Relaxed structures from a DFT study of adsorbed atomic S on the (111) surface of Cu (Fm-3m); unreconstructed, with the B step (close-packed, with a triangular microfacet), on the vicinal (332) surface with terraces 11.7 Å wide, one S per 7.6 Å of step

They can include metastable forms, forms that only their symmetry keeps from distorting, and reference structures, such as a clean host or a free molecule. Many lattices were held, and may come from another functional.

A slab (81 Cu and 1 S atoms), relaxed in PBEsol with the first 39 atoms held:
82
Lattice="7.5721 0 0 0 11.8387 0 0 0 23.9" pbc="T T F"
Cu 1.262 7.534 5.503
Cu 3.786 7.534 5.503
Cu 6.31 7.534 5.503
Cu 0 9.686 5.884
Cu 2.524 9.686 5.884
Cu 5.048 9.686 5.884
Cu 1.262 0 6.264
Cu 3.786 0 6.264
Cu 6.31 0 6.264
Cu 0 2.152 6.645
Cu 2.524 2.152 6.645
Cu 5.048 2.152 6.645
Cu 1.262 4.305 7.025
Cu 3.786 4.305 7.025
Cu 6.31 4.305 7.025
Cu 0 6.457 7.406
Cu 2.524 6.457 7.406
Cu 5.048 6.457 7.406
Cu 1.262 8.61 7.786
Cu 3.786 8.61 7.786
Cu 6.31 8.61 7.786
Cu 0 10.762 8.167
Cu 2.524 10.762 8.167
Cu 5.048 10.762 8.167
Cu 1.262 1.076 8.547
Cu 3.786 1.076 8.547
Cu 6.31 1.076 8.547
Cu 0 3.229 8.928
Cu 2.524 3.229 8.928
Cu 5.048 3.229 8.928
Cu 1.262 5.381 9.308
Cu 3.786 5.381 9.308
Cu 6.31 5.381 9.308
Cu 0 7.534 9.689
Cu 2.524 7.534 9.689
Cu 5.048 7.534 9.689
Cu 1.262 9.686 10.069
Cu 3.786 9.686 10.069
Cu 6.31 9.686 10.069
Cu 0.003 0 10.44
Cu 2.521 0 10.44
Cu 5.048 11.834 10.434
Cu 1.262 2.158 10.803
Cu 3.789 2.152 10.809
Cu 6.307 2.152 10.809
Cu 0.002 4.313 11.185
Cu 2.523 4.313 11.185
Cu 5.048 4.312 11.183
Cu 3.786 6.449 11.577
Cu 6.31 6.449 11.577
Cu 1.262 6.464 11.591
Cu 2.528 8.604 11.972
Cu 5.048 8.597 11.956
Cu 7.569 8.604 11.972
Cu 1.262 10.752 12.346
Cu 3.779 10.752 12.328
Cu 6.317 10.752 12.328
Cu 0.01 1.073 12.699
Cu 2.514 1.073 12.699
Cu 5.048 1.065 12.702
Cu 3.789 3.246 13.046
Cu 6.307 3.246 13.046
Cu 1.262 3.246 13.052
Cu 2.525 5.432 13.501
Cu 5.048 5.426 13.497
Cu 7.571 5.432 13.501
Cu 1.262 7.536 13.878
Cu 3.798 7.534 13.857
Cu 6.298 7.534 13.857
Cu 5.048 9.686 14.188
Cu 2.583 9.655 14.269
Cu 7.513 9.655 14.269
Cu 3.802 0.012 14.586
Cu 6.294 0.012 14.586
Cu 1.262 0.064 14.657
Cu 5.048 2.14 14.947
Cu 2.532 2.164 14.934
Cu 7.564 2.164 14.934
Cu 3.79 4.253 15.249
Cu 6.306 4.253 15.249
Cu 1.262 4.26 15.255
S 1.262 10.131 15.957

A slab (81 Cu and 1 S atoms), relaxed in PBEsol with the first 39 atoms held:
82
Lattice="7.5721 0 0 0 11.8387 0 0 0 23.9" pbc="T T F"
Cu 1.262 7.534 5.503
Cu 3.786 7.534 5.503
Cu 6.31 7.534 5.503
Cu 0 9.686 5.884
Cu 2.524 9.686 5.884
Cu 5.048 9.686 5.884
Cu 1.262 0 6.264
Cu 3.786 0 6.264
Cu 6.31 0 6.264
Cu 0 2.152 6.645
Cu 2.524 2.152 6.645
Cu 5.048 2.152 6.645
Cu 1.262 4.305 7.025
Cu 3.786 4.305 7.025
Cu 6.31 4.305 7.025
Cu 0 6.457 7.406
Cu 2.524 6.457 7.406
Cu 5.048 6.457 7.406
Cu 1.262 8.61 7.786
Cu 3.786 8.61 7.786
Cu 6.31 8.61 7.786
Cu 0 10.762 8.167
Cu 2.524 10.762 8.167
Cu 5.048 10.762 8.167
Cu 1.262 1.076 8.547
Cu 3.786 1.076 8.547
Cu 6.31 1.076 8.547
Cu 0 3.229 8.928
Cu 2.524 3.229 8.928
Cu 5.048 3.229 8.928
Cu 1.262 5.381 9.308
Cu 3.786 5.381 9.308
Cu 6.31 5.381 9.308
Cu 0 7.534 9.689
Cu 2.524 7.534 9.689
Cu 5.048 7.534 9.689
Cu 1.262 9.686 10.069
Cu 3.786 9.686 10.069
Cu 6.31 9.686 10.069
Cu 0 11.837 10.434
Cu 2.525 11.835 10.439
Cu 5.047 11.835 10.439
Cu 3.786 2.146 10.814
Cu 1.261 2.151 10.803
Cu 6.311 2.151 10.803
Cu 0 4.304 11.183
Cu 2.523 4.307 11.183
Cu 5.049 4.307 11.183
Cu 1.261 6.445 11.571
Cu 6.311 6.445 11.571
Cu 3.786 6.453 11.573
Cu 0 8.6 11.977
Cu 2.518 8.598 11.965
Cu 5.054 8.598 11.965
Cu 1.256 10.757 12.339
Cu 3.786 10.756 12.338
Cu 6.316 10.757 12.339
Cu 0 1.066 12.701
Cu 2.509 1.071 12.708
Cu 5.063 1.071 12.708
Cu 3.786 3.251 13.045
Cu 1.262 3.236 13.055
Cu 6.31 3.236 13.055
Cu 0 5.421 13.488
Cu 2.527 5.43 13.488
Cu 5.045 5.43 13.488
Cu 1.274 7.521 13.855
Cu 3.786 7.546 13.871
Cu 6.299 7.521 13.855
Cu 2.538 9.685 14.218
Cu 5.034 9.685 14.218
Cu 0 9.6 14.252
Cu 3.786 0.022 14.566
Cu 1.325 0.039 14.651
Cu 6.247 0.039 14.651
Cu 0 2.166 14.945
Cu 2.537 2.173 14.942
Cu 5.035 2.173 14.942
Cu 1.266 4.27 15.248
Cu 3.786 4.281 15.25
Cu 6.307 4.27 15.248
S 0 10.835 16.058

A slab (81 Cu and 1 S atoms), relaxed in PBEsol with the first 39 atoms held:
82
Lattice="7.5721 0 0 0 11.8387 0 0 0 23.9" pbc="T T F"
Cu 1.262 7.534 5.503
Cu 3.786 7.534 5.503
Cu 6.31 7.534 5.503
Cu 0 9.686 5.884
Cu 2.524 9.686 5.884
Cu 5.048 9.686 5.884
Cu 1.262 0 6.264
Cu 3.786 0 6.264
Cu 6.31 0 6.264
Cu 0 2.152 6.645
Cu 2.524 2.152 6.645
Cu 5.048 2.152 6.645
Cu 1.262 4.305 7.025
Cu 3.786 4.305 7.025
Cu 6.31 4.305 7.025
Cu 0 6.457 7.406
Cu 2.524 6.457 7.406
Cu 5.048 6.457 7.406
Cu 1.262 8.61 7.786
Cu 3.786 8.61 7.786
Cu 6.31 8.61 7.786
Cu 0 10.762 8.167
Cu 2.524 10.762 8.167
Cu 5.048 10.762 8.167
Cu 1.262 1.076 8.547
Cu 3.786 1.076 8.547
Cu 6.31 1.076 8.547
Cu 0 3.229 8.928
Cu 2.524 3.229 8.928
Cu 5.048 3.229 8.928
Cu 1.262 5.381 9.308
Cu 3.786 5.381 9.308
Cu 6.31 5.381 9.308
Cu 0 7.534 9.689
Cu 2.524 7.534 9.689
Cu 5.048 7.534 9.689
Cu 1.262 9.686 10.069
Cu 3.786 9.686 10.069
Cu 6.31 9.686 10.069
Cu 0.001 0.005 10.43
Cu 2.523 0.005 10.43
Cu 5.048 0.006 10.428
Cu 1.262 2.169 10.81
Cu 3.786 2.167 10.81
Cu 6.31 2.167 10.81
Cu 0.001 4.33 11.216
Cu 2.523 4.33 11.216
Cu 5.048 4.321 11.192
Cu 1.262 6.463 11.592
Cu 3.78 6.457 11.599
Cu 6.316 6.457 11.599
Cu 2.526 8.612 11.948
Cu 7.571 8.612 11.948
Cu 5.048 8.602 11.959
Cu 1.262 10.762 12.32
Cu 3.792 10.769 12.311
Cu 6.304 10.769 12.311
Cu 2.527 1.074 12.684
Cu 5.048 1.092 12.688
Cu 7.569 1.074 12.684
Cu 1.262 3.239 13.07
Cu 3.778 3.256 13.07
Cu 6.318 3.256 13.07
Cu 5.048 5.439 13.514
Cu 2.533 5.458 13.561
Cu 7.563 5.458 13.561
Cu 3.803 7.599 13.869
Cu 6.294 7.599 13.869
Cu 1.262 7.687 13.857
Cu 5.048 9.72 14.211
Cu 2.541 9.756 14.206
Cu 7.555 9.756 14.206
Cu 1.262 0 14.582
Cu 3.8 0.003 14.577
Cu 6.296 0.003 14.577
Cu 2.537 2.08 14.945
Cu 7.559 2.08 14.945
Cu 5.048 2.124 14.952
Cu 3.8 4.21 15.285
Cu 6.296 4.21 15.285
Cu 1.262 4.074 15.356
S 1.262 6.224 15.478

A slab (81 Cu and 1 S atoms), relaxed in PBEsol with the first 39 atoms held:
82
Lattice="7.5721 0 0 0 11.8387 0 0 0 23.9" pbc="T T F"
Cu 1.262 7.534 5.503
Cu 3.786 7.534 5.503
Cu 6.31 7.534 5.503
Cu 0 9.686 5.884
Cu 2.524 9.686 5.884
Cu 5.048 9.686 5.884
Cu 1.262 0 6.264
Cu 3.786 0 6.264
Cu 6.31 0 6.264
Cu 0 2.152 6.645
Cu 2.524 2.152 6.645
Cu 5.048 2.152 6.645
Cu 1.262 4.305 7.025
Cu 3.786 4.305 7.025
Cu 6.31 4.305 7.025
Cu 0 6.457 7.406
Cu 2.524 6.457 7.406
Cu 5.048 6.457 7.406
Cu 1.262 8.61 7.786
Cu 3.786 8.61 7.786
Cu 6.31 8.61 7.786
Cu 0 10.762 8.167
Cu 2.524 10.762 8.167
Cu 5.048 10.762 8.167
Cu 1.262 1.076 8.547
Cu 3.786 1.076 8.547
Cu 6.31 1.076 8.547
Cu 0 3.229 8.928
Cu 2.524 3.229 8.928
Cu 5.048 3.229 8.928
Cu 1.262 5.381 9.308
Cu 3.786 5.381 9.308
Cu 6.31 5.381 9.308
Cu 0 7.534 9.689
Cu 2.524 7.534 9.689
Cu 5.048 7.534 9.689
Cu 1.262 9.686 10.069
Cu 3.786 9.686 10.069
Cu 6.31 9.686 10.069
Cu 0 0.005 10.445
Cu 2.522 0.002 10.439
Cu 5.05 0.002 10.439
Cu 1.26 2.157 10.818
Cu 3.786 2.153 10.812
Cu 6.312 2.157 10.818
Cu 0 4.31 11.184
Cu 2.525 4.308 11.185
Cu 5.047 4.308 11.185
Cu 1.262 6.45 11.577
Cu 3.786 6.448 11.575
Cu 6.31 6.45 11.577
Cu 0 8.591 11.959
Cu 2.524 8.591 11.96
Cu 5.049 8.591 11.96
Cu 1.261 10.752 12.32
Cu 3.786 10.756 12.323
Cu 6.311 10.752 12.32
Cu 0 1.096 12.733
Cu 2.518 1.081 12.702
Cu 5.054 1.081 12.702
Cu 3.786 3.246 13.062
Cu 1.255 3.262 13.082
Cu 6.317 3.262 13.082
Cu 0 5.436 13.494
Cu 2.518 5.437 13.498
Cu 5.054 5.437 13.498
Cu 1.263 7.551 13.875
Cu 3.786 7.554 13.866
Cu 6.309 7.551 13.875
Cu 0 9.681 14.217
Cu 2.526 9.688 14.217
Cu 5.046 9.688 14.217
Cu 1.271 11.802 14.568
Cu 3.786 11.824 14.582
Cu 6.301 11.802 14.568
Cu 2.532 2.123 14.94
Cu 5.04 2.123 14.94
Cu 0 2.048 15.021
Cu 3.786 4.263 15.232
Cu 1.319 4.33 15.316
Cu 6.253 4.33 15.316
S 0 3.39 16.775

A slab (81 Cu and 1 S atoms), relaxed in PBEsol with the first 39 atoms held:
82
Lattice="7.5721 0 0 0 11.8387 0 0 0 23.9" pbc="T T F"
Cu 1.262 7.534 5.503
Cu 3.786 7.534 5.503
Cu 6.31 7.534 5.503
Cu 0 9.686 5.884
Cu 2.524 9.686 5.884
Cu 5.048 9.686 5.884
Cu 1.262 0 6.264
Cu 3.786 0 6.264
Cu 6.31 0 6.264
Cu 0 2.152 6.645
Cu 2.524 2.152 6.645
Cu 5.048 2.152 6.645
Cu 1.262 4.305 7.025
Cu 3.786 4.305 7.025
Cu 6.31 4.305 7.025
Cu 0 6.457 7.406
Cu 2.524 6.457 7.406
Cu 5.048 6.457 7.406
Cu 1.262 8.61 7.786
Cu 3.786 8.61 7.786
Cu 6.31 8.61 7.786
Cu 0 10.762 8.167
Cu 2.524 10.762 8.167
Cu 5.048 10.762 8.167
Cu 1.262 1.076 8.547
Cu 3.786 1.076 8.547
Cu 6.31 1.076 8.547
Cu 0 3.229 8.928
Cu 2.524 3.229 8.928
Cu 5.048 3.229 8.928
Cu 1.262 5.381 9.308
Cu 3.786 5.381 9.308
Cu 6.31 5.381 9.308
Cu 0 7.534 9.689
Cu 2.524 7.534 9.689
Cu 5.048 7.534 9.689
Cu 1.262 9.686 10.069
Cu 3.786 9.686 10.069
Cu 6.31 9.686 10.069
Cu 0 11.831 10.435
Cu 2.522 11.834 10.438
Cu 5.05 11.834 10.438
Cu 1.262 2.145 10.806
Cu 6.31 2.145 10.806
Cu 3.786 2.151 10.813
Cu 0 4.3 11.18
Cu 2.522 4.308 11.184
Cu 5.05 4.308 11.184
Cu 1.267 6.463 11.565
Cu 3.786 6.462 11.571
Cu 6.305 6.463 11.565
Cu 0 8.579 11.996
Cu 2.502 8.577 11.992
Cu 5.07 8.577 11.992
Cu 1.264 10.748 12.331
Cu 3.786 10.74 12.32
Cu 6.308 10.748 12.331
Cu 0 1.065 12.695
Cu 2.528 1.063 12.697
Cu 5.044 1.063 12.697
Cu 1.268 3.231 13.062
Cu 3.786 3.23 13.058
Cu 6.304 3.231 13.062
Cu 0 5.393 13.374
Cu 2.549 5.425 13.458
Cu 5.023 5.425 13.458
Cu 3.786 7.564 13.877
Cu 1.274 7.537 13.997
Cu 6.298 7.537 13.997
Cu 0 9.723 14.226
Cu 2.523 9.709 14.222
Cu 5.049 9.709 14.222
Cu 1.263 0.011 14.59
Cu 3.786 0.015 14.584
Cu 6.309 0.011 14.59
Cu 0 2.154 14.942
Cu 2.505 2.16 14.95
Cu 5.067 2.16 14.95
Cu 3.786 4.244 15.239
Cu 1.282 4.323 15.284
Cu 6.29 4.323 15.284
S 0 6.229 15.533

A slab (81 Cu and 1 S atoms), relaxed in PBEsol with the first 39 atoms held:
82
Lattice="7.5721 0 0 0 11.8387 0 0 0 23.9" pbc="T T F"
Cu 1.262 7.534 5.503
Cu 3.786 7.534 5.503
Cu 6.31 7.534 5.503
Cu 0 9.686 5.884
Cu 2.524 9.686 5.884
Cu 5.048 9.686 5.884
Cu 1.262 0 6.264
Cu 3.786 0 6.264
Cu 6.31 0 6.264
Cu 0 2.152 6.645
Cu 2.524 2.152 6.645
Cu 5.048 2.152 6.645
Cu 1.262 4.305 7.025
Cu 3.786 4.305 7.025
Cu 6.31 4.305 7.025
Cu 0 6.457 7.406
Cu 2.524 6.457 7.406
Cu 5.048 6.457 7.406
Cu 1.262 8.61 7.786
Cu 3.786 8.61 7.786
Cu 6.31 8.61 7.786
Cu 0 10.762 8.167
Cu 2.524 10.762 8.167
Cu 5.048 10.762 8.167
Cu 1.262 1.076 8.547
Cu 3.786 1.076 8.547
Cu 6.31 1.076 8.547
Cu 0 3.229 8.928
Cu 2.524 3.229 8.928
Cu 5.048 3.229 8.928
Cu 1.262 5.381 9.308
Cu 3.786 5.381 9.308
Cu 6.31 5.381 9.308
Cu 0 7.534 9.689
Cu 2.524 7.534 9.689
Cu 5.048 7.534 9.689
Cu 1.262 9.686 10.069
Cu 3.786 9.686 10.069
Cu 6.31 9.686 10.069
Cu 0.001 0.001 10.428
Cu 2.523 0.001 10.428
Cu 5.048 11.834 10.436
Cu 1.262 2.155 10.807
Cu 3.785 2.155 10.806
Cu 6.311 2.155 10.806
Cu 0 4.313 11.177
Cu 2.524 4.313 11.177
Cu 5.048 4.321 11.182
Cu 1.262 6.469 11.607
Cu 3.782 6.463 11.582
Cu 6.314 6.463 11.582
Cu 0.006 8.606 11.972
Cu 2.518 8.606 11.972
Cu 5.048 8.607 11.969
Cu 1.262 10.756 12.327
Cu 3.773 10.762 12.33
Cu 6.323 10.762 12.33
Cu 0.002 1.075 12.694
Cu 2.522 1.075 12.694
Cu 5.048 1.089 12.68
Cu 1.262 3.244 13.047
Cu 3.789 3.248 13.043
Cu 6.307 3.248 13.043
Cu 2.534 5.421 13.477
Cu 5.048 5.442 13.493
Cu 7.563 5.421 13.477
Cu 1.262 7.486 13.945
Cu 3.802 7.558 13.87
Cu 6.294 7.558 13.87
Cu 5.048 9.735 14.2
Cu 2.597 9.751 14.268
Cu 7.499 9.751 14.268
Cu 1.262 0.036 14.59
Cu 3.802 0.05 14.576
Cu 6.294 0.05 14.576
Cu 0 2.155 14.945
Cu 2.524 2.155 14.945
Cu 5.048 2.162 14.942
Cu 1.262 4.267 15.24
Cu 3.786 4.265 15.242
Cu 6.31 4.265 15.242
S 1.262 8.805 15.715
